Relaxed structures: P43212 SiO2(100) on R-3m Sb2Te3(0001)

1 cell of SiO2(100) on 4 of Sb2Te3(0001), with [010] along [10-10]; the film is strained by −0.4% and −1.3% in the plane and +0.3% along its normal. The learned potential PET-MAD placed the film on the substrate, for up to three pairs of terminations. DFT then relaxed up to 6 Å on each side of the interface, with the rest of the substrate held and the rest of the film rigid, and the same atoms of each slab alone.

The interface (60 O, 24 Sb, 30 Si and 36 Te atoms), relaxed in r2SCAN+rVV10:
150
Lattice="0 7.4168 0 -8.5641 0 0 0 0 61.44" pbc="T T F"
Te -8.559 0 6.851
Te -4.277 0 6.851
Te -6.418 3.709 6.851
Te -2.136 3.709 6.851
Sb -6.419 1.239 8.542
Sb -2.137 1.239 8.542
Sb -8.56 4.948 8.542
Sb -4.278 4.948 8.542
Te -8.562 2.474 10.515
Te -4.28 2.474 10.515
Te -6.421 6.183 10.515
Te -2.139 6.183 10.515
Sb -4.282 0 12.482
Sb 0 0 12.482
Sb -6.423 3.708 12.482
Sb -2.141 3.708 12.482
Te -6.423 1.236 14.183
Te -2.141 1.236 14.183
Te -4.282 4.944 14.183
Te 0 4.944 14.183
Te -4.282 2.472 17.212
Te 0 2.472 17.212
Te -6.423 6.181 17.212
Te -2.141 6.181 17.212
Sb -4.282 0 18.913
Sb 0 0 18.913
Sb -6.423 3.708 18.913
Sb -2.141 3.708 18.913
Te -6.423 1.236 20.887
Te -2.141 1.236 20.887
Te -4.282 4.944 20.887
Te 0 4.944 20.887
Sb -4.282 2.472 22.861
Sb 0 2.472 22.861
Sb -6.423 6.181 22.861
Sb -2.141 6.181 22.861
Te -4.282 0 24.562
Te 0 0 24.562
Te -6.423 3.708 24.562
Te -2.141 3.708 24.562
Te -6.423 1.236 27.591
Te -2.141 1.236 27.591
Te -4.282 4.944 27.591
Te 0 4.944 27.591
Sb -4.282 2.472 29.292
Sb 0 2.472 29.292
Sb -6.423 6.181 29.292
Sb -2.141 6.181 29.292
Te -8.537 0.001 31.229
Te -4.291 0.019 31.268
Te -6.45 3.719 31.28
Te -2.159 3.685 31.289
Sb -1.999 1.348 33.125
Sb -8.3 4.821 33.247
Sb -4.612 5.296 33.343
Sb -6.539 1.031 33.38
Te -4.213 2.479 34.744
Te -8.541 2.473 34.956
Te -2.294 6.119 34.996
Te -6.731 6.256 35.406
O -6.883 4.354 36.585
O -7.587 7.392 37.082
Si -4.001 1.786 37.18
Si -3.471 6.223 37.235
O -4.287 0.203 37.262
O -4.445 4.983 37.468
Si -5.809 4.086 37.717
O -2.583 2.199 37.802
O -5.264 2.545 37.784
O -2.336 6.301 38.348
Si -7.849 0.238 38.632
O -0.236 1.563 38.833
Si -1.533 2.476 39.041
O -1.155 4.045 39.03
O -6.37 4.363 39.186
Si -1.362 5.593 39.434
O -8.54 6.386 39.393
O -6.51 0.464 39.53
O -2.26 2.154 40.443
Si -5.816 4.399 40.692
Si -5.805 0.029 40.912
O -4.513 3.472 40.898
O -2.039 5.808 40.882
O -4.426 0.843 40.985
O -5.368 5.903 40.996
Si -3.623 2.188 41.307
O -7.048 3.925 41.602
O -6.725 0.304 42.206
Si -1.61 5.891 42.438
O -0.809 4.542 42.763
O -0.691 7.164 42.775
O -8.433 2.165 42.938
O -3.256 2.205 42.87
Si -8.014 3.705 42.863
Si -7.979 0.644 43.146
O -2.943 5.923 43.329
O -7.242 4.149 44.203
Si -3.711 1.978 44.395
O -4.132 0.453 44.641
O -7.52 0.393 44.665
O -5.013 2.854 44.742
O -5.094 5.49 44.745
Si -3.729 6.322 44.672
Si -5.902 4.147 45.087
O -2.469 2.377 45.332
O -2.838 6.033 45.979
Si -7.953 0.431 46.21
O -0.2 1.775 46.533
O -0.303 6.571 46.544
Si -1.555 2.619 46.634
O -6.314 4.126 46.639
O -1.133 4.159 46.7
Si -1.583 5.68 46.915
O -6.621 0.405 47.103
O -2.326 2.188 47.978
Si -5.861 4.346 48.166
Si -5.833 0.003 48.445
O -5.438 5.869 48.417
O -2.038 5.934 48.435
O -4.463 0.827 48.515
O -4.565 3.463 48.512
Si -3.666 2.177 48.86
O -7.107 3.948 49.099
O -6.782 0.394 49.726
Si -1.577 6.035 50.006
O -0.783 0.044 50.2
O -3.253 2.314 50.442
Si -7.783 3.933 50.52
O -0.56 4.825 50.535
Si -7.976 0.749 50.767
O -8.159 2.394 50.921
O -2.903 5.974 50.973
O -6.556 4.658 51.285
Si -3.308 2.187 52.067
O -7.673 0.171 52.233
Si -3.536 6.419 52.424
O -3.591 0.624 52.501
O -4.638 3.036 52.545
Si -5.812 4.186 52.618
O -1.818 2.716 52.676
O -4.838 5.517 52.857
O -7.319 3.652 53.325
O -2.36 6.057 53.54
Si -0.391 2.962 53.573
Si -7.436 0.393 53.857
O -0.007 1.557 54.229
Si -1.012 5.623 54.175
O -6.028 0.496 54.405
O -8.32 6.477 54.485
O -0.992 4.118 54.625

The strained slab of P43212 SiO2(100) alone (60 O and 30 Si atoms), relaxed in r2SCAN+rVV10:
90
Lattice="0 7.4168 0 -8.5641 0 0 0 0 32" pbc="T T F"
O -5.64 3.064 6.992
O -4.487 0.448 7.101
O -7.322 5.269 7.232
Si -5.153 1.8 7.822
Si -6.169 4.434 7.774
O -4.641 5.217 7.758
Si -3.987 6.597 7.883
O -6.645 1.071 8.198
O -3.678 2.306 8.564
O -0.832 1.838 8.769
O -2.742 6.737 8.815
Si -8.102 0.821 9.026
O -1.761 4.306 9.087
Si -2.182 2.703 9.232
O -0.234 6.727 9.164
O -6.204 3.951 9.39
Si -1.551 5.856 9.59
O -7.398 1.047 10.455
O -5.769 6.178 10.711
O -2.436 2.416 10.813
Si -5.948 4.53 10.877
Si -6.12 0.307 11.135
O -4.754 1.192 11.139
O -1.889 5.948 11.179
O -4.595 3.832 11.494
Si -3.797 2.418 11.692
O -7.141 4.135 11.908
O -6.742 0.332 12.569
Si -1.627 5.92 12.802
O -0.826 4.571 13.127
O -0.708 7.193 13.139
O -3.273 2.233 13.233
Si -8.031 3.733 13.227
O -8.45 2.193 13.302
Si -7.996 0.672 13.51
O -2.96 5.951 13.693
O -7.259 4.177 14.567
Si -3.729 2.006 14.759
O -7.537 0.421 15.029
O -4.149 0.482 15.005
Si -3.747 6.35 15.036
O -5.03 2.882 15.105
O -5.111 5.519 15.108
Si -5.919 4.175 15.45
O -2.486 2.405 15.695
O -2.855 6.061 16.343
Si -7.97 0.46 16.574
O -0.217 1.803 16.896
O -0.321 6.599 16.907
Si -1.572 2.648 16.997
O -6.331 4.154 17.003
O -1.15 4.187 17.064
Si -1.6 5.708 17.279
O -6.638 0.434 17.467
O -2.343 2.216 18.341
Si -5.878 4.374 18.53
Si -5.851 0.031 18.809
O -5.455 5.897 18.781
O -2.055 5.962 18.799
O -4.481 0.855 18.879
O -4.582 3.491 18.876
Si -3.683 2.206 19.223
O -7.125 3.976 19.462
O -6.799 0.422 20.089
Si -1.594 6.063 20.369
O -0.8 0.072 20.563
O -3.271 2.342 20.805
Si -7.8 3.961 20.884
O -0.577 4.853 20.899
Si -7.993 0.777 21.131
O -8.176 2.422 21.284
O -2.92 6.003 21.337
O -6.573 4.686 21.649
Si -3.325 2.215 22.431
O -7.691 0.199 22.597
Si -3.554 6.447 22.788
O -3.608 0.652 22.865
O -4.655 3.064 22.909
O -1.835 2.745 23.04
Si -5.829 4.214 22.982
O -4.855 5.545 23.221
O -7.337 3.681 23.689
Si -0.408 2.99 23.937
O -2.377 6.085 23.903
Si -7.453 0.421 24.221
Si -1.029 5.652 24.539
O -0.025 1.585 24.593
O -6.045 0.524 24.769
O -8.337 6.505 24.849
O -1.009 4.146 24.988

The interface (60 O, 24 Sb, 30 Si and 36 Te atoms), relaxed in r2SCAN+rVV10:
150
Lattice="0 7.4168 0 -8.5641 0 0 0 0 61.44" pbc="T T F"
Te -8.559 0 6.866
Te -4.277 0 6.866
Te -6.418 3.709 6.866
Te -2.136 3.709 6.866
Sb -6.419 1.239 8.557
Sb -2.137 1.239 8.557
Sb -8.56 4.948 8.557
Sb -4.278 4.948 8.557
Te -8.562 2.474 10.53
Te -4.28 2.474 10.53
Te -6.421 6.183 10.53
Te -2.139 6.183 10.53
Sb -4.282 0 12.497
Sb 0 0 12.497
Sb -6.423 3.708 12.497
Sb -2.141 3.708 12.497
Te -6.423 1.236 14.198
Te -2.141 1.236 14.198
Te -4.282 4.944 14.198
Te 0 4.944 14.198
Te -4.282 2.472 17.227
Te 0 2.472 17.227
Te -6.423 6.181 17.227
Te -2.141 6.181 17.227
Sb -4.282 0 18.928
Sb 0 0 18.928
Sb -6.423 3.708 18.928
Sb -2.141 3.708 18.928
Te -6.423 1.236 20.902
Te -2.141 1.236 20.902
Te -4.282 4.944 20.902
Te 0 4.944 20.902
Sb -4.282 2.472 22.876
Sb 0 2.472 22.876
Sb -6.423 6.181 22.876
Sb -2.141 6.181 22.876
Te -4.282 0 24.577
Te 0 0 24.577
Te -6.423 3.708 24.577
Te -2.141 3.708 24.577
Te -6.423 1.236 27.606
Te -2.141 1.236 27.606
Te -4.282 4.944 27.606
Te 0 4.944 27.606
Sb -4.282 2.472 29.307
Sb 0 2.472 29.307
Sb -6.423 6.181 29.307
Sb -2.141 6.181 29.307
Te -6.489 3.686 31.215
Te -8.555 0.025 31.291
Te -2.105 3.724 31.277
Te -4.247 7.414 31.374
Sb -2.241 1.456 33.158
Sb -8.403 4.978 33.257
Sb -6.148 1.078 33.352
Sb -4.427 4.637 33.405
Te -2.31 6.064 34.719
Te -8.434 2.553 34.938
Te -6.342 6.063 35.036
Te -4.241 2.237 35.308
O -8.529 7.069 36.178
O -4.124 0.972 37.055
Si -2.579 5.341 37.114
O -1.852 3.911 37.291
Si -0.575 2.944 37.385
O -4.112 5.185 37.566
Si -0.519 7.346 37.616
O -1.013 1.486 37.809
O -1.899 6.505 37.959
O -8.021 3.561 38.339
Si -4.569 1.153 38.58
O -5.851 2.155 38.694
O -8.156 6.978 38.897
Si -4.642 5.586 39.075
O -5.002 7.133 39.194
Si -6.73 3.344 39.313
O -5.976 4.755 39.312
O -3.408 1.726 39.556
O -3.502 5.161 40.125
Si -0.151 6.948 40.415
O -1.107 0.802 40.634
Si -2.402 1.729 40.814
O -7.15 3.079 40.843
O -0.974 5.613 40.797
O -1.865 3.238 40.942
Si -2.304 4.769 41.126
O -7.415 6.999 41.342
O -3.13 1.247 42.171
Si -6.665 3.405 42.36
O -6.242 4.928 42.611
O -2.842 4.993 42.628
Si -6.637 6.479 42.639
O -5.369 2.522 42.706
O -5.268 7.303 42.708
Si -4.47 1.237 43.053
O -7.911 3.007 43.292
O -7.529 6.78 43.942
Si -2.414 4.95 44.174
O -1.613 3.602 44.499
O -1.495 6.223 44.511
O -4.06 1.264 44.606
Si -0.254 2.764 44.6
O -0.673 1.224 44.675
Si -0.219 7.12 44.883
O -3.747 4.982 45.065
O -8.046 3.208 45.94
Si -4.515 1.037 46.131
Si -4.533 5.381 46.409
O -8.324 6.869 46.402
O -4.936 6.929 46.377
O -5.817 1.913 46.478
O -5.898 4.55 46.481
Si -6.706 3.206 46.823
O -3.273 1.436 47.068
O -3.642 5.092 47.716
Si -0.193 6.907 47.947
O -1.004 0.834 48.269
O -1.107 5.63 48.28
Si -2.359 1.679 48.37
O -7.118 3.185 48.376
O -1.937 3.218 48.437
Si -2.387 4.739 48.652
O -7.425 6.881 48.84
O -3.219 1.283 49.685
Si -6.872 3.247 49.981
Si -6.672 6.397 50.152
O -2.644 5.04 50.259
O -5.232 7.112 50.279
O -5.563 2.368 50.366
O -6.533 4.786 50.376
Si -4.526 1.127 50.623
O -8.151 2.816 50.896
O -7.784 7.161 51.063
Si -2.414 5.018 51.883
O -4.101 1.055 52.164
O -1.755 3.526 52.233
Si -0.373 2.671 52.338
O -1.166 6.017 52.438
O -3.937 5.355 52.52
Si -8.366 6.97 52.508
O -0.33 1.115 52.893
O -6.953 6.296 53.185
O -7.968 3.502 53.455
Si -5.26 5.893 53.458
Si -4.279 1.211 53.816
O -5.894 1.852 53.88
Si -6.472 3.297 53.904
O -5.588 4.514 54.322
O -4.662 7.096 54.303
O -3.275 2.053 54.602

The strained slab of P43212 SiO2(100) alone (60 O and 30 Si atoms), relaxed in r2SCAN+rVV10:
90
Lattice="0 7.4168 0 -8.5641 0 0 0 0 32" pbc="T T F"
O -1.375 6.277 6.947
O -3.892 0.894 7.529
O -1.021 1.421 7.814
Si -2.529 5.519 7.884
O -1.927 3.976 8.017
O -4.104 5.278 7.982
Si -1.014 7.265 8.229
Si -0.898 2.874 8.377
Si -4.446 1.106 8.949
O -8.097 3.307 8.962
O -2.224 6.588 9.107
O -5.723 2.151 9.176
O -8.326 7.007 9.239
Si -4.706 5.61 9.498
O -6.081 4.778 9.597
O -4.984 7.159 9.741
Si -6.645 3.287 9.767
O -3.275 1.737 9.973
O -3.667 4.994 10.61
Si -0.172 6.947 10.845
O -1.014 0.887 11.102
Si -2.373 1.745 11.29
O -7.091 3.087 11.296
O -1.052 5.661 11.267
O -1.826 3.267 11.38
Si -2.377 4.778 11.558
O -7.411 6.932 11.742
O -3.126 1.254 12.622
Si -6.662 3.412 12.81
O -6.239 4.935 13.061
O -2.839 5 13.079
Si -6.634 6.486 13.089
O -5.366 2.529 13.156
O -5.264 7.31 13.159
Si -4.467 1.244 13.504
O -7.908 3.014 13.742
O -7.526 6.787 14.393
Si -2.41 4.957 14.625
O -1.609 3.609 14.95
O -1.491 6.23 14.962
O -0.67 1.231 15.126
O -4.057 1.271 15.056
Si -0.25 2.771 15.05
Si -0.216 7.127 15.333
O -3.744 4.989 15.516
O -8.043 3.215 16.39
Si -4.512 1.044 16.582
O -4.933 6.936 16.828
O -5.814 1.92 16.929
O -5.894 4.556 16.932
Si -4.53 5.388 16.859
O -8.321 6.876 16.852
Si -6.703 3.213 17.274
O -3.27 1.443 17.519
O -3.638 5.099 18.166
Si -0.189 6.914 18.397
O -1.001 0.841 18.72
O -1.104 5.637 18.731
Si -2.356 1.686 18.821
O -7.115 3.192 18.826
O -1.933 3.225 18.887
Si -2.384 4.746 19.102
O -7.422 6.888 19.29
O -3.216 1.29 20.136
Si -6.869 3.254 20.432
Si -6.669 6.404 20.603
O -2.641 5.047 20.709
O -5.229 7.119 20.729
O -5.559 2.375 20.816
O -6.53 4.793 20.826
Si -4.523 1.133 21.074
O -8.148 2.822 21.346
O -7.781 7.168 21.514
Si -2.411 5.025 22.333
O -4.098 1.062 22.614
O -1.752 3.533 22.684
Si -0.37 2.678 22.789
O -1.163 6.024 22.889
O -3.934 5.362 22.971
Si -8.363 6.977 22.959
O -0.326 1.122 23.344
O -6.95 6.303 23.635
O -7.965 3.509 23.905
Si -5.257 5.9 23.909
Si -4.276 1.218 24.267
O -5.89 1.859 24.33
Si -6.469 3.304 24.354
O -5.585 4.521 24.773
O -4.659 7.103 24.754
O -3.271 2.06 25.052

The interface (60 O, 24 Sb, 30 Si and 36 Te atoms), relaxed in r2SCAN+rVV10:
150
Lattice="0 7.4168 0 -8.5641 0 0 0 0 64" pbc="T T F"
Te -8.559 0 7.16
Te -4.277 0 7.16
Te -6.418 3.709 7.16
Te -2.136 3.709 7.16
Sb -6.419 1.239 8.851
Sb -2.137 1.239 8.851
Sb -8.56 4.948 8.851
Sb -4.278 4.948 8.851
Te -8.562 2.474 10.823
Te -4.28 2.474 10.823
Te -6.421 6.183 10.823
Te -2.139 6.183 10.823
Sb -4.282 0 12.79
Sb 0 0 12.79
Sb -6.423 3.708 12.79
Sb -2.141 3.708 12.79
Te -6.423 1.236 14.492
Te -2.141 1.236 14.492
Te -4.282 4.944 14.492
Te 0 4.944 14.492
Te -4.282 2.472 17.52
Te 0 2.472 17.52
Te -6.423 6.181 17.52
Te -2.141 6.181 17.52
Sb -4.282 0 19.222
Sb 0 0 19.222
Sb -6.423 3.708 19.222
Sb -2.141 3.708 19.222
Te -6.423 1.236 21.195
Te -2.141 1.236 21.195
Te -4.282 4.944 21.195
Te 0 4.944 21.195
Sb -4.282 2.472 23.169
Sb 0 2.472 23.169
Sb -6.423 6.181 23.169
Sb -2.141 6.181 23.169
Te -4.282 0 24.87
Te 0 0 24.87
Te -6.423 3.708 24.87
Te -2.141 3.708 24.87
Te -6.423 1.236 27.899
Te -2.141 1.236 27.899
Te -4.282 4.944 27.899
Te 0 4.944 27.899
Sb -4.282 2.472 29.601
Sb 0 2.472 29.601
Sb -6.423 6.181 29.601
Sb -2.141 6.181 29.601
Te -4.268 7.389 31.443
Te -0.011 0.007 31.52
Te -6.439 3.61 31.689
Te -2.123 3.857 31.699
Sb -2.156 1.242 33.542
Sb -4.148 4.895 33.476
Sb -6.404 1.263 33.702
Sb -8.534 4.995 33.728
Te -0.008 2.432 35.177
Te -2.184 6.301 35.201
Te -4.262 2.509 35.261
Te -6.527 6.213 35.802
O -1.805 3.84 36.415
O -6.85 2.875 37.419
Si -1.378 4.181 37.879
Si -7.78 6.496 37.996
O -0.495 5.543 38.073
O -8.237 0.606 38.189
Si -7.8 2.193 38.436
O -0.689 2.953 38.721
O -2.722 4.581 38.784
O -6.878 6.072 39.32
O -3.844 2.229 39.502
Si -3.49 3.798 39.912
Si -3.51 0.786 39.966
O -7.141 2.115 39.963
O -4.589 7.097 39.974
O -4.911 4.48 40.199
Si -5.676 5.882 40.318
O -2.123 0.48 40.601
O -2.63 3.702 41.289
Si -7.647 2.138 41.452
O -0.024 3.405 41.84
O -1.069 5.819 41.791
O -8.408 0.755 41.862
O -6.052 6.041 41.883
Si -1.233 7.405 41.903
Si -1.357 4.256 42.115
O -6.315 2.197 42.362
O -2.042 0.471 43.213
Si -5.578 5.73 43.402
Si -5.55 2.656 43.681
O -1.755 4.142 43.67
O -5.154 4.206 43.653
O -4.282 6.613 43.748
O -4.18 1.832 43.751
Si -3.383 0.481 44.095
O -6.824 6.128 44.334
O -6.442 2.355 44.984
Si -1.326 4.184 45.217
O -0.525 5.533 45.541
O -2.973 0.454 45.648
O -0.407 2.911 45.553
Si -7.73 6.371 45.642
O -8.15 0.494 45.717
Si -7.696 2.015 45.925
O -2.66 4.153 46.108
O -6.959 5.927 46.982
Si -3.428 0.681 47.173
O -3.849 2.205 47.419
O -7.237 2.266 47.444
Si -3.446 3.753 47.451
O -4.81 4.585 47.523
O -4.729 7.222 47.52
Si -5.619 5.929 47.865
O -2.186 0.282 48.11
O -2.554 4.043 48.758
Si -7.67 2.228 48.989
O -8.481 0.884 49.311
O -0.02 3.504 49.322
Si -1.271 0.039 49.412
O -6.031 5.949 49.418
O -0.849 5.916 49.479
Si -1.3 4.396 49.694
O -6.338 2.253 49.882
O -2.044 0.579 50.705
Si -5.586 5.821 50.959
Si -5.579 2.698 51.217
O -1.75 4.076 51.223
O -4.233 6.648 51.213
O -5.286 4.266 51.323
O -4.237 1.871 51.39
Si -3.358 0.524 51.64
O -6.789 6.361 51.893
O -6.603 2.349 52.482
Si -1.359 4.199 52.769
O -0.433 5.464 52.999
O -2.784 0.517 53.11
Si -7.931 1.838 53.121
O -0.568 2.822 53.236
Si -7.616 6.244 53.285
O -8.091 0.385 53.62
O -2.678 4.238 53.696
O -4.799 7.076 54.413
O -6.864 5.581 54.501
Si -3.423 0.524 54.642
Si -3.808 3.655 54.643
O -4.076 2.134 54.693
O -4.692 4.636 55.436
Si -5.583 6.095 55.476
O -2.416 0.235 55.752
O -5.883 6.592 56.89

The strained slab of P43212 SiO2(100) alone (60 O and 30 Si atoms), relaxed in r2SCAN+rVV10:
90
Lattice="0 7.4168 0 -8.5641 0 0 0 0 34.56" pbc="T T F"
O -2.213 4.006 7.151
Si -1.194 4.168 8.263
O -0.097 5.439 8.278
O -7.208 0.503 8.427
O -0.257 2.818 8.65
Si -8.004 6.614 9.097
Si -8.119 1.574 9.305
O -0.488 0.273 9.844
O -1.95 4.468 9.78
O -3.809 2.489 10.164
O -6.986 5.929 10.199
O -7.301 2.129 10.637
Si -3.219 4 10.576
O -4.521 4.954 10.592
O -4.96 0.105 10.694
Si -3.726 1.049 10.744
Si -5.635 6.032 11.016
O -2.471 0.561 11.511
O -2.73 3.793 12.123
Si -7.708 2.21 12.184
O -0.067 3.501 12.521
O -1.128 5.897 12.508
Si -1.336 0.064 12.602
O -8.515 0.859 12.581
O -5.953 5.981 12.6
Si -1.402 4.339 12.87
O -6.357 2.275 13.085
O -2.051 0.498 13.971
Si -5.587 5.757 14.159
Si -5.559 2.683 14.438
O -5.164 4.233 14.41
O -1.764 4.169 14.428
O -4.189 1.859 14.508
O -4.291 6.64 14.505
Si -3.392 0.508 14.853
O -6.833 6.154 15.092
O -6.451 2.382 15.742
Si -1.336 4.211 15.974
O -0.417 2.938 16.311
O -0.534 5.56 16.299
O -2.982 0.481 16.406
Si -7.739 6.398 16.399
O -8.159 0.521 16.475
Si -7.705 2.042 16.682
O -2.669 4.18 16.865
O -6.968 5.954 17.739
Si -3.437 0.708 17.931
O -3.858 2.232 18.177
O -7.246 2.293 18.201
Si -3.455 3.78 18.208
O -4.819 4.612 18.281
O -4.739 7.248 18.278
Si -5.628 5.956 18.623
O -2.195 0.309 18.868
O -2.564 4.07 19.515
Si -7.679 2.254 19.747
O -8.49 0.911 20.069
O -0.029 3.531 20.08
Si -1.281 0.066 20.17
O -0.859 5.943 20.236
O -6.04 5.976 20.175
Si -1.309 4.422 20.451
O -6.347 2.28 20.639
O -2.054 0.606 21.463
Si -5.595 5.848 21.716
Si -5.588 2.725 21.974
O -1.759 4.103 21.98
O -4.242 6.675 21.97
O -4.246 1.898 22.147
O -5.296 4.292 22.08
Si -3.367 0.551 22.398
O -6.798 6.388 22.651
O -6.612 2.375 23.239
Si -1.368 4.226 23.526
O -0.442 5.49 23.757
O -2.793 0.543 23.868
Si -7.94 1.864 23.878
O -0.577 2.849 23.994
Si -7.625 6.271 24.043
O -8.101 0.412 24.378
O -2.688 4.264 24.453
O -4.808 7.103 25.171
O -6.874 5.608 25.259
Si -3.432 0.551 25.399
Si -3.817 3.681 25.401
O -4.085 2.16 25.45
O -4.701 4.663 26.194
Si -5.592 6.122 26.234
O -2.425 0.262 26.509
O -5.892 6.619 27.647
